Relaxed structures: C2/m TiO(20-1) on Cmcm ZrSi2(021)

5 cells of TiO(20-1) on 4 of ZrSi2(021), with [1-32] along [1-12]; the film is strained by −1.9% and −4.2% in the plane and +1.8% along its normal. The learned potential PET-MAD placed the film on the substrate, for up to three pairs of terminations. DFT then relaxed up to 6 Å on each side of the interface, with the rest of the substrate held and the rest of the film rigid, and the same atoms of each slab alone.

The interface (75 O, 64 Si, 75 Ti and 32 Zr atoms), relaxed in r2SCAN+rVV10:
246
Lattice="-1.841 8.2624 0 -14.7281 0 0 0 0 38.4" pbc="T T F"
Si -12.884 4.925 6.84
Si -9.202 4.925 6.84
Si -5.52 4.925 6.84
Si -1.838 4.925 6.84
Si -12.885 1.079 7.314
Si -9.203 1.079 7.314
Si -5.52 1.079 7.314
Si -1.838 1.079 7.314
Zr -14.726 6.698 7.915
Zr -11.044 6.698 7.915
Zr -7.362 6.698 7.915
Zr -3.68 6.698 7.915
Zr -14.729 3.138 8.075
Zr -11.047 3.138 8.075
Zr -7.365 3.138 8.075
Zr -3.683 3.138 8.075
Si -14.725 0.389 8.781
Si -11.043 0.389 8.781
Si -7.361 0.389 8.781
Si -3.679 0.389 8.781
Si -12.886 5.122 9.163
Si -9.204 5.122 9.163
Si -5.522 5.122 9.163
Si -1.84 5.122 9.163
Si -12.888 2.916 10.09
Si -9.206 2.916 10.09
Si -5.524 2.916 10.09
Si -1.842 2.916 10.09
Si -14.728 7.768 10.516
Si -11.046 7.768 10.516
Si -7.364 7.768 10.516
Si -3.682 7.768 10.516
Zr -14.728 5.053 11.178
Zr -11.046 5.053 11.178
Zr -7.364 5.053 11.178
Zr -3.682 5.053 11.178
Zr -14.729 1.437 11.442
Zr -11.047 1.437 11.442
Zr -7.365 1.437 11.442
Zr -3.683 1.437 11.442
Si -12.887 6.973 12.113
Si -9.205 6.973 12.113
Si -5.523 6.973 12.113
Si -1.841 6.973 12.113
Si -12.887 3.534 12.455
Si -9.205 3.534 12.455
Si -5.523 3.534 12.455
Si -1.841 3.534 12.455
Si -12.887 1.34 13.414
Si -9.205 1.34 13.414
Si -5.523 1.34 13.414
Si -1.841 1.34 13.414
Si -14.728 6.163 13.756
Si -11.046 6.163 13.756
Si -7.364 6.163 13.756
Si -3.682 6.163 13.756
Zr -14.726 3.401 14.45
Zr -11.037 3.413 14.44
Zr -7.362 3.424 14.444
Zr -3.676 3.431 14.447
Zr -12.9 8.068 14.713
Zr -9.193 8.084 14.682
Zr -5.538 8.094 14.686
Zr -1.827 8.087 14.71
Si -12.914 5.324 15.342
Si -9.214 5.346 15.4
Si -1.847 5.345 15.369
Si -5.524 5.361 15.412
Si -9.221 1.892 15.748
Si -5.492 1.918 15.749
Si -12.869 1.908 15.781
Si -1.85 1.913 15.768
Si -10.986 7.933 16.64
Si -3.717 7.938 16.613
Si -7.376 7.99 16.675
Si -14.707 8.029 16.81
Si -10.987 4.438 17.104
Si -14.752 4.495 17.106
Si -7.384 4.49 17.083
Si -3.707 4.542 17.164
Zr -14.722 1.749 17.749
Zr -7.364 1.74 17.674
Zr -11.026 1.68 17.809
Zr -3.653 1.829 17.816
Zr -12.831 6.386 17.842
Zr -1.858 6.466 17.869
Zr -5.594 6.51 17.98
Zr -9.122 6.408 18.059
Si -12.897 3.691 18.506
Si -9.233 3.642 18.629
Si -5.628 3.769 18.587
Si -1.753 0.039 18.875
Si -5.502 0.217 18.933
Si -11.046 8.219 18.909
Si -1.862 3.898 18.982
Si -14.65 7.83 19.304
Ti -3.86 5.492 20.188
Ti -5.938 2.106 20.644
Ti -8.915 1.739 20.709
Ti -14.721 0.357 20.819
Ti -15.871 5.788 20.885
O -5.646 6.511 20.851
Ti -15.057 3.138 21.033
Ti -12.294 3.731 20.992
Ti -3.067 2.827 21.126
O -7.681 3.274 21.137
Ti -9.324 4.528 21.072
O -14.068 4.838 21.149
Ti -12.991 6.505 21.142
Ti -7.501 7.391 21.113
Ti -4.685 8.241 21.086
Ti -11.751 0.931 21.182
Ti -6.516 4.788 21.182
O -11.204 5.422 21.181
Ti -10.267 7.206 21.181
O -7.212 0.552 21.275
O -1.555 1.575 21.252
O -13.44 2.007 21.282
O -4.754 3.848 21.3
O -2.921 6.918 21.311
O -10.084 0.018 21.351
Ti -4.306 0.953 23.087
Ti -10.492 2.604 23.097
Ti -8.308 5.907 23.149
O -15.885 5.984 23.118
Ti -14.644 7.495 23.127
O -14.505 0.382 23.186
O -8.898 1.641 23.199
O -5.967 2.106 23.184
O -15.145 3.218 23.227
O -12.27 3.712 23.187
Ti -2.002 4.239 23.192
O -9.581 4.384 23.195
O -6.652 4.916 23.246
O -13.006 6.488 23.226
O -7.42 7.681 23.209
O -4.557 8.149 23.208
Ti -7.311 0.628 23.345
O -11.822 1.043 23.261
O -3.297 2.703 23.252
Ti -11.353 5.503 23.315
O -10.1 7.091 23.277
Ti -13.562 2.155 23.366
Ti -5.019 3.868 23.379
O -3.768 5.354 23.35
Ti -2.936 7.115 23.352
O -4.398 1.036 25.234
O -10.665 2.687 25.227
O -14.702 7.638 25.247
Ti -14.608 0.474 25.324
Ti -8.885 1.57 25.291
Ti -6.127 2.16 25.326
Ti -15.124 3.191 25.301
Ti -12.383 3.806 25.314
O -2.177 4.317 25.307
Ti -6.659 4.862 25.308
O -8.453 5.998 25.268
Ti -12.931 6.508 25.293
Ti -10.194 7.117 25.336
Ti -4.478 8.164 25.29
Ti -11.873 1.096 25.375
O -1.606 1.604 25.401
Ti -3.371 2.736 25.386
O -7.87 3.28 25.405
Ti -9.646 4.403 25.365
O -14.123 4.914 25.401
Ti -3.917 5.458 25.376
Ti -15.896 6.034 25.362
O -5.671 6.582 25.413
Ti -7.449 7.716 25.378
O -11.932 8.237 25.4
Ti -7.202 0.468 27.322
Ti -13.462 2.121 27.322
Ti -4.993 3.773 27.322
Ti -11.253 5.426 27.322
Ti -2.784 7.078 27.322
O -14.649 0.524 27.412
O -11.806 1.076 27.418
O -8.971 1.612 27.416
O -6.18 2.176 27.412
O -3.337 2.728 27.418
O -15.23 3.265 27.416
O -12.439 3.829 27.412
O -9.597 4.381 27.418
O -6.762 4.917 27.416
O -3.971 5.481 27.412
O -15.856 6.033 27.418
O -13.021 6.57 27.416
O -10.23 7.134 27.412
O -7.387 7.686 27.418
O -4.553 8.222 27.416
Ti -10.162 0.017 27.528
Ti -1.693 1.669 27.528
Ti -7.952 3.322 27.528
Ti -14.212 4.974 27.528
Ti -5.743 6.627 27.528
O -7.245 0.498 29.44
O -13.504 2.151 29.44
O -5.036 3.803 29.44
O -11.295 5.455 29.44
O -2.826 7.108 29.44
Ti -14.701 0.557 29.532
Ti -11.75 1.038 29.524
O -4.461 1.086 29.523
Ti -8.971 1.616 29.536
Ti -6.232 2.21 29.532
O -10.721 2.739 29.523
Ti -3.281 2.69 29.524
Ti -15.231 3.268 29.536
Ti -12.491 3.862 29.532
Ti -9.541 4.343 29.524
O -2.252 4.391 29.523
Ti -6.762 4.92 29.536
Ti -4.023 5.515 29.532
Ti -15.8 5.995 29.524
O -8.511 6.044 29.523
Ti -13.022 6.573 29.536
Ti -10.282 7.167 29.532
Ti -7.332 7.647 29.524
O -14.771 7.696 29.523
Ti -4.553 8.225 29.536
Ti -4.568 1.163 31.517
Ti -1.52 1.542 31.517
Ti -10.828 2.815 31.517
Ti -7.78 3.194 31.517
Ti -2.359 4.468 31.517
Ti -14.039 4.847 31.517
Ti -8.618 6.12 31.517
Ti -5.571 6.499 31.517
Ti -14.878 7.773 31.517
Ti -11.83 8.152 31.517
O -2.837 0.032 31.649
O -14.633 0.518 31.578
O -11.762 1.048 31.648
O -9.096 1.684 31.649
O -6.165 2.171 31.578
O -3.293 2.7 31.648
O -15.355 3.337 31.649
O -12.424 3.823 31.578
O -9.553 4.353 31.648
O -6.887 4.989 31.649
O -3.956 5.476 31.578
O -15.812 6.005 31.648
O -13.146 6.642 31.649
O -10.215 7.128 31.578
O -7.343 7.657 31.648

The strained slab of C2/m TiO(20-1) alone (75 O and 75 Ti atoms), relaxed in r2SCAN+rVV10:
150
Lattice="-1.841 8.2624 0 -14.7281 0 0 0 0 24" pbc="T T F"
O -7.094 0.366 6.631
O -1.513 1.51 6.569
O -13.353 2.019 6.63
O -7.773 3.163 6.569
O -4.884 3.671 6.63
O -14.032 4.815 6.569
O -11.144 5.323 6.63
O -5.564 6.468 6.569
O -2.675 6.976 6.63
O -11.823 8.12 6.569
Ti -14.482 0.385 6.992
Ti -11.645 0.922 7.017
Ti -6.013 2.038 6.992
Ti -3.176 2.575 7.017
Ti -12.272 3.69 6.992
Ti -9.435 4.228 7.017
Ti -3.803 5.343 6.992
Ti -15.695 5.88 7.017
Ti -10.063 6.995 6.992
Ti -7.227 7.533 7.017
Ti -8.865 1.497 7.055
Ti -15.124 3.15 7.055
Ti -6.655 4.802 7.055
Ti -12.915 6.454 7.055
Ti -4.446 8.107 7.055
Ti -7.202 0.441 8.845
Ti -4.252 0.893 8.831
Ti -13.461 2.094 8.845
Ti -10.511 2.545 8.831
Ti -4.992 3.746 8.844
Ti -2.042 4.198 8.831
Ti -11.252 5.399 8.844
Ti -8.302 5.85 8.831
Ti -2.783 7.051 8.845
Ti -14.561 7.503 8.831
O -14.496 0.394 9.023
O -8.853 1.498 9.017
O -6.027 2.046 9.023
O -15.112 3.151 9.017
O -12.287 3.698 9.023
O -6.643 4.803 9.017
O -3.818 5.351 9.023
O -12.903 6.455 9.017
O -10.078 7.004 9.023
O -4.434 8.108 9.017
O -11.721 0.963 9.066
O -3.252 2.615 9.066
O -9.512 4.268 9.066
O -15.771 5.92 9.066
O -7.303 7.573 9.066
O -4.332 0.952 10.985
O -10.592 2.605 10.985
O -2.123 4.257 10.984
O -8.383 5.91 10.985
O -14.642 7.562 10.985
Ti -14.538 0.417 11.096
Ti -11.779 1.006 11.148
Ti -8.806 1.464 11.054
Ti -6.069 2.069 11.096
Ti -3.311 2.659 11.148
Ti -15.065 3.117 11.054
Ti -12.329 3.722 11.096
Ti -9.57 4.311 11.148
Ti -6.596 4.769 11.054
Ti -3.86 5.374 11.096
Ti -15.829 5.964 11.148
Ti -12.856 6.422 11.054
Ti -10.12 7.027 11.096
Ti -7.361 7.616 11.148
Ti -4.387 8.074 11.054
O -1.543 1.531 11.15
O -7.802 3.183 11.15
O -14.062 4.836 11.15
O -5.593 6.489 11.15
O -11.852 8.141 11.15
Ti -7.12 0.375 13.072
Ti -13.38 2.028 13.072
Ti -4.911 3.68 13.072
Ti -11.17 5.333 13.072
Ti -2.702 6.985 13.072
O -14.566 0.431 13.161
O -11.724 0.983 13.167
O -8.889 1.519 13.165
O -6.098 2.083 13.161
O -3.255 2.635 13.167
O -15.148 3.172 13.165
O -12.357 3.736 13.161
O -9.514 4.288 13.167
O -6.68 4.824 13.165
O -3.889 5.388 13.161
O -15.774 5.94 13.167
O -12.939 6.477 13.165
O -10.148 7.041 13.161
O -7.305 7.593 13.167
O -4.47 8.129 13.165
Ti -1.611 1.576 13.278
Ti -7.87 3.229 13.278
Ti -14.13 4.881 13.278
Ti -5.661 6.534 13.278
Ti -11.921 8.186 13.278
O -7.163 0.405 15.189
O -13.422 2.058 15.189
O -4.954 3.71 15.189
O -11.213 5.362 15.189
O -2.744 7.015 15.189
Ti -14.619 0.464 15.281
Ti -11.668 0.945 15.274
O -4.379 0.993 15.273
Ti -8.889 1.523 15.286
Ti -6.15 2.117 15.281
O -10.638 2.646 15.273
Ti -3.199 2.597 15.274
Ti -15.149 3.175 15.286
Ti -12.409 3.769 15.281
Ti -9.459 4.25 15.274
O -2.17 4.298 15.273
Ti -6.68 4.827 15.286
Ti -3.941 5.422 15.281
Ti -15.718 5.902 15.274
O -8.429 5.951 15.273
Ti -12.939 6.48 15.286
Ti -10.2 7.074 15.281
O -14.689 7.603 15.273
Ti -7.249 7.554 15.274
Ti -4.471 8.132 15.286
O -14.551 0.425 17.327
Ti -4.486 1.07 17.267
Ti -1.438 1.449 17.266
O -6.082 2.078 17.327
Ti -10.745 2.722 17.267
Ti -7.698 3.101 17.266
O -12.342 3.73 17.327
Ti -2.277 4.375 17.267
Ti -13.957 4.754 17.266
O -3.873 5.383 17.327
Ti -8.536 6.027 17.267
Ti -5.488 6.406 17.266
O -10.133 7.035 17.327
Ti -14.796 7.68 17.267
Ti -11.748 8.059 17.266
O -11.68 0.955 17.398
O -9.014 1.591 17.399
O -3.211 2.607 17.398
O -15.273 3.244 17.399
O -9.47 4.26 17.398
O -6.805 4.896 17.399
O -15.73 5.912 17.398
O -13.064 6.549 17.399
O -7.261 7.564 17.398
O -4.595 8.201 17.399

The interface (75 O, 64 Si, 75 Ti and 32 Zr atoms), relaxed in r2SCAN+rVV10:
246
Lattice="-1.841 8.2624 0 -14.7281 0 0 0 0 38.4" pbc="T T F"
Si -12.884 4.925 6.596
Si -9.202 4.925 6.596
Si -5.52 4.925 6.596
Si -1.838 4.925 6.596
Si -12.885 1.079 7.07
Si -9.203 1.079 7.07
Si -5.52 1.079 7.07
Si -1.838 1.079 7.07
Zr -14.726 6.698 7.671
Zr -11.044 6.698 7.671
Zr -7.362 6.698 7.671
Zr -3.68 6.698 7.671
Zr -14.729 3.138 7.831
Zr -11.047 3.138 7.831
Zr -7.365 3.138 7.831
Zr -3.683 3.138 7.831
Si -14.725 0.389 8.537
Si -11.043 0.389 8.537
Si -7.361 0.389 8.537
Si -3.679 0.389 8.537
Si -12.886 5.122 8.919
Si -9.204 5.122 8.919
Si -5.522 5.122 8.919
Si -1.84 5.122 8.919
Si -12.888 2.916 9.846
Si -9.206 2.916 9.846
Si -5.524 2.916 9.846
Si -1.842 2.916 9.846
Si -14.728 7.768 10.272
Si -11.046 7.768 10.272
Si -7.364 7.768 10.272
Si -3.682 7.768 10.272
Zr -14.728 5.053 10.934
Zr -11.046 5.053 10.934
Zr -7.364 5.053 10.934
Zr -3.682 5.053 10.934
Zr -14.729 1.437 11.198
Zr -11.047 1.437 11.198
Zr -7.365 1.437 11.198
Zr -3.683 1.437 11.198
Si -12.887 6.973 11.869
Si -9.205 6.973 11.869
Si -5.523 6.973 11.869
Si -1.841 6.973 11.869
Si -12.887 3.534 12.211
Si -9.205 3.534 12.211
Si -5.523 3.534 12.211
Si -1.841 3.534 12.211
Si -12.887 1.34 13.17
Si -9.205 1.34 13.17
Si -5.523 1.34 13.17
Si -1.841 1.34 13.17
Si -14.728 6.163 13.512
Si -11.046 6.163 13.512
Si -7.364 6.163 13.512
Si -3.682 6.163 13.512
Zr -14.723 3.421 14.203
Zr -11.042 3.421 14.188
Zr -7.37 3.428 14.205
Zr -3.681 3.42 14.188
Zr -12.883 8.087 14.465
Zr -9.22 8.092 14.464
Zr -5.531 8.088 14.468
Zr -1.851 8.088 14.457
Si -12.888 5.354 15.14
Si -9.22 5.363 15.146
Si -5.538 5.362 15.129
Si -1.844 5.355 15.11
Si -12.868 1.918 15.519
Si -9.216 1.925 15.513
Si -5.529 1.918 15.512
Si -1.841 1.915 15.506
Si -14.723 7.974 16.42
Si -7.385 7.955 16.423
Si -11.059 8.019 16.502
Si -3.684 7.982 16.46
Si -3.676 4.502 16.803
Si -14.692 4.486 16.895
Si -11.061 4.474 16.861
Si -7.402 4.517 16.885
Zr -14.728 1.739 17.486
Zr -7.395 1.749 17.469
Zr -3.677 1.728 17.506
Zr -11.041 1.748 17.558
Zr -12.883 6.441 17.694
Zr -9.253 6.443 17.743
Zr -5.525 6.438 17.674
Zr -1.837 6.432 17.675
Si -5.499 3.713 18.235
Si -1.869 3.741 18.254
Si -12.874 3.742 18.426
Si -9.263 3.774 18.422
Si -12.892 0.009 18.71
Si -5.531 0.021 18.699
Si -9.247 0.044 18.836
Si -1.827 0.065 18.782
Ti -11.151 4.969 20.445
Ti -13.23 1.832 20.476
Ti -7.119 0.04 20.629
Ti -4.908 3.386 20.63
Ti -4.038 0.484 20.741
Ti -10.221 2.099 20.705
Ti -2.727 6.837 20.654
Ti -1.805 3.807 20.819
Ti -8.115 5.405 20.781
Ti -14.357 7.132 20.949
O -3.552 4.906 21.142
O -15.742 5.655 21.15
O -12.678 6.043 21.111
O -11.619 0.706 21.216
O -5.743 1.609 21.22
O -3.194 2.318 21.156
O -14.91 2.795 21.193
O -11.921 3.244 21.229
O -9.494 3.973 21.234
O -6.511 4.405 21.21
O -9.814 6.508 21.221
O -7.282 7.208 21.245
O -16.114 8.25 21.237
O -8.615 1.175 21.306
O -4.395 7.615 21.355
O -7.01 0.028 23.088
O -13.248 1.699 23.102
Ti -15.013 2.817 23.096
O -4.805 3.348 23.076
Ti -6.599 4.482 23.134
O -11.061 4.989 23.146
Ti -12.826 6.132 23.063
O -2.593 6.653 23.088
Ti -14.318 0.019 23.195
Ti -11.537 0.59 23.196
Ti -8.778 1.17 23.185
Ti -5.852 1.653 23.181
Ti -3.083 2.245 23.186
Ti -12.109 3.325 23.192
Ti -9.346 3.887 23.212
Ti -3.648 4.966 23.155
Ti -15.597 5.54 23.161
Ti -9.906 6.592 23.178
Ti -7.142 7.186 23.222
Ti -4.381 7.79 23.216
O -1.353 1.14 23.292
O -7.61 2.782 23.318
O -13.862 4.441 23.297
O -5.416 6.073 23.322
O -11.653 7.727 23.301
Ti -2.036 3.95 25.143
Ti -4.246 0.643 25.156
Ti -10.507 2.284 25.161
Ti -8.299 5.59 25.16
Ti -14.553 7.241 25.157
O -14.336 0.011 25.286
O -11.458 0.53 25.296
O -8.742 1.127 25.311
O -5.872 1.665 25.281
O -2.987 2.195 25.293
O -15.004 2.796 25.281
O -12.134 3.31 25.286
O -9.255 3.836 25.31
O -6.537 4.439 25.294
O -3.661 4.97 25.268
O -15.509 5.492 25.275
O -12.802 6.093 25.276
O -9.92 6.62 25.285
O -7.044 7.146 25.316
O -4.321 7.747 25.319
Ti -1.225 1.044 25.419
Ti -7.49 2.688 25.431
Ti -13.747 4.343 25.428
Ti -5.283 5.986 25.429
Ti -11.543 7.634 25.427
Ti -14.347 0.011 27.348
O -4.121 0.545 27.313
Ti -5.879 1.663 27.348
O -10.38 2.197 27.313
Ti -12.138 3.316 27.348
O -1.911 3.849 27.313
Ti -3.67 4.968 27.348
O -8.171 5.502 27.313
Ti -9.929 6.621 27.348
O -14.43 7.154 27.313
Ti -11.427 0.507 27.397
Ti -8.657 1.08 27.379
O -13.182 1.625 27.42
Ti -2.959 2.159 27.397
Ti -14.916 2.732 27.379
O -4.713 3.277 27.42
Ti -9.218 3.812 27.397
Ti -6.448 4.385 27.379
O -10.973 4.93 27.42
Ti -15.478 5.464 27.397
Ti -12.707 6.037 27.379
O -2.504 6.582 27.42
Ti -7.009 7.117 27.397
Ti -4.238 7.69 27.379
O -8.764 8.235 27.42
O -11.47 0.53 29.45
O -8.659 1.09 29.44
O -5.83 1.626 29.434
O -3.001 2.183 29.45
O -14.918 2.743 29.44
O -12.089 3.278 29.434
O -9.26 3.835 29.45
O -6.45 4.395 29.44
O -3.621 4.931 29.434
O -15.52 5.487 29.45
O -12.709 6.048 29.44
O -9.88 6.583 29.434
O -7.051 7.14 29.45
O -4.24 7.7 29.44
O -16.14 8.236 29.434
Ti -1.328 1.112 29.556
Ti -13.142 1.592 29.572
Ti -7.587 2.764 29.556
Ti -4.673 3.244 29.572
Ti -13.846 4.417 29.556
Ti -10.932 4.897 29.572
Ti -5.378 6.069 29.556
Ti -2.464 6.549 29.572
Ti -11.637 7.722 29.556
Ti -8.723 8.202 29.572
Ti -11.48 0.534 31.399
Ti -3.012 2.187 31.399
Ti -9.271 3.839 31.399
Ti -15.531 5.492 31.399
Ti -7.062 7.144 31.399
Ti -8.662 1.09 31.474
Ti -5.822 1.619 31.489
Ti -14.921 2.743 31.474
Ti -12.082 3.271 31.489
Ti -6.452 4.395 31.474
Ti -3.613 4.923 31.489
Ti -12.712 6.047 31.474
Ti -9.873 6.576 31.489
Ti -4.243 7.7 31.474
Ti -16.132 8.229 31.489
O -1.265 1.069 31.831
O -7.525 2.721 31.831
O -13.784 4.373 31.831
O -5.316 6.026 31.831
O -11.575 7.678 31.831
O -4.143 0.558 31.87
O -10.402 2.21 31.87
O -1.933 3.863 31.87
O -8.193 5.515 31.87
O -14.452 7.168 31.87

The strained slab of C2/m TiO(20-1) alone (75 O and 75 Ti atoms), relaxed in r2SCAN+rVV10:
150
Lattice="-1.841 8.2624 0 -14.7281 0 0 0 0 24" pbc="T T F"
O -14.344 0.015 6.556
O -11.741 0.682 6.582
O -8.787 1.162 6.621
O -5.876 1.668 6.556
O -3.272 2.334 6.582
O -15.046 2.815 6.621
O -12.135 3.32 6.556
O -9.532 3.987 6.582
O -6.577 4.467 6.621
O -3.667 4.973 6.556
O -15.791 5.639 6.582
O -12.837 6.12 6.621
O -9.926 6.625 6.556
O -7.322 7.292 6.582
O -4.368 7.772 6.621
Ti -7.202 0.162 6.719
Ti -4.132 0.52 6.737
Ti -13.461 1.815 6.719
Ti -10.392 2.172 6.737
Ti -4.992 3.467 6.719
Ti -1.923 3.825 6.737
Ti -11.252 5.12 6.719
Ti -8.182 5.477 6.737
Ti -2.783 6.772 6.719
Ti -14.442 7.13 6.737
Ti -14.353 0.011 8.682
O -7.078 0.071 8.727
Ti -11.591 0.599 8.709
Ti -8.862 1.199 8.669
O -13.337 1.723 8.727
Ti -5.884 1.664 8.682
Ti -3.122 2.251 8.709
Ti -15.121 2.851 8.669
Ti -12.144 3.316 8.682
O -4.869 3.376 8.727
Ti -9.381 3.904 8.709
Ti -6.652 4.504 8.669
O -11.128 5.028 8.727
Ti -3.675 4.969 8.682
Ti -15.641 5.556 8.709
Ti -12.912 6.156 8.669
Ti -9.935 6.621 8.682
O -2.659 6.681 8.727
Ti -7.172 7.208 8.709
Ti -4.443 7.809 8.669
O -1.392 1.131 8.849
O -7.651 2.783 8.849
O -13.911 4.436 8.849
O -5.442 6.088 8.849
O -11.702 7.741 8.849
Ti -4.293 0.653 10.704
Ti -10.552 2.305 10.704
Ti -2.084 3.958 10.704
Ti -8.343 5.61 10.704
Ti -14.603 7.263 10.704
O -14.385 0.026 10.815
O -11.494 0.542 10.815
O -8.813 1.162 10.825
O -5.916 1.678 10.815
O -3.025 2.194 10.815
O -15.073 2.815 10.825
O -12.176 3.331 10.815
O -9.285 3.847 10.815
O -6.604 4.467 10.825
O -3.707 4.983 10.815
O -15.544 5.499 10.815
O -12.864 6.12 10.825
O -9.967 6.636 10.815
O -7.075 7.152 10.815
O -4.395 7.772 10.825
Ti -1.271 1.044 10.988
Ti -7.53 2.697 10.988
Ti -13.79 4.349 10.988
Ti -5.321 6.002 10.988
Ti -11.581 7.654 10.988
O -4.181 0.569 12.848
O -10.441 2.221 12.848
O -1.972 3.874 12.848
O -8.231 5.526 12.848
O -14.491 7.179 12.848
Ti -14.408 0.035 12.883
Ti -11.488 0.531 12.933
Ti -8.717 1.104 12.914
Ti -5.939 1.687 12.883
Ti -3.019 2.184 12.933
Ti -14.977 2.756 12.914
Ti -12.199 3.34 12.883
Ti -9.278 3.836 12.933
Ti -6.508 4.409 12.914
Ti -3.73 4.992 12.883
Ti -15.538 5.489 12.933
Ti -12.767 6.061 12.914
Ti -9.989 6.645 12.883
Ti -7.069 7.141 12.933
Ti -4.299 7.714 12.914
O -13.242 1.649 12.955
O -4.774 3.301 12.955
O -11.033 4.954 12.955
O -2.564 6.606 12.955
O -8.824 8.259 12.955
O -11.53 0.554 14.985
O -8.719 1.115 14.976
O -5.89 1.65 14.97
O -3.061 2.207 14.985
O -14.979 2.767 14.976
O -12.15 3.303 14.97
O -9.321 3.859 14.985
O -6.51 4.419 14.976
O -3.681 4.955 14.97
O -15.58 5.511 14.985
O -12.77 6.072 14.976
O -9.941 6.607 14.97
O -7.112 7.164 14.985
O -4.301 7.724 14.976
O -16.2 8.26 14.97
Ti -1.388 1.136 15.092
Ti -13.202 1.616 15.108
Ti -7.647 2.788 15.092
Ti -4.733 3.269 15.108
Ti -13.907 4.441 15.092
Ti -10.993 4.921 15.108
Ti -5.438 6.093 15.092
Ti -2.524 6.574 15.108
Ti -11.698 7.746 15.092
Ti -8.783 8.226 15.108
Ti -11.541 0.559 16.934
Ti -3.072 2.211 16.934
Ti -9.332 3.864 16.934
Ti -15.591 5.516 16.934
Ti -7.122 7.168 16.934
Ti -8.722 1.114 17.01
Ti -5.883 1.643 17.024
Ti -14.981 2.767 17.01
Ti -12.142 3.295 17.024
Ti -6.513 4.419 17.01
Ti -3.674 4.948 17.024
Ti -12.772 6.072 17.01
Ti -9.933 6.6 17.024
Ti -4.303 7.724 17.01
Ti -16.192 8.253 17.024
O -4.203 0.582 17.405
O -1.326 1.093 17.366
O -10.463 2.235 17.405
O -7.585 2.745 17.366
O -1.994 3.887 17.405
O -13.845 4.397 17.366
O -8.253 5.539 17.405
O -5.376 6.05 17.366
O -14.513 7.192 17.405
O -11.636 7.702 17.366
